Relaxed crystal structures

LiPt2Be (R-3m), relaxed in r2SCAN:
{"group": "R-3m", "cell": {"a": 2.802, "c": 23.043}, "sites": [["Li", "3a", 0, 0, 0], ["Be", "3b", 0, 0, 0.5], ["Pt", "6c", 0, 0, 0.24]]}

Li2PdPt (R-3m), relaxed in r2SCAN:
{"group": "R-3m", "cell": {"a": 2.75, "c": 24.998}, "sites": [["Pt", "3a", 0, 0, 0], ["Pd", "3b", 0, 0, 0.5], ["Li", "6c", 0, 0, 0.2499]]}

PdBO2 (R-3m), relaxed in r2SCAN:
{"group": "R-3m", "cell": {"a": 2.576, "c": 17.345}, "sites": [["B", "3a", 0, 0, 0], ["Pd", "3b", 0, 0, 0.5], ["O", "6c", 0, 0, 0.3828]]}
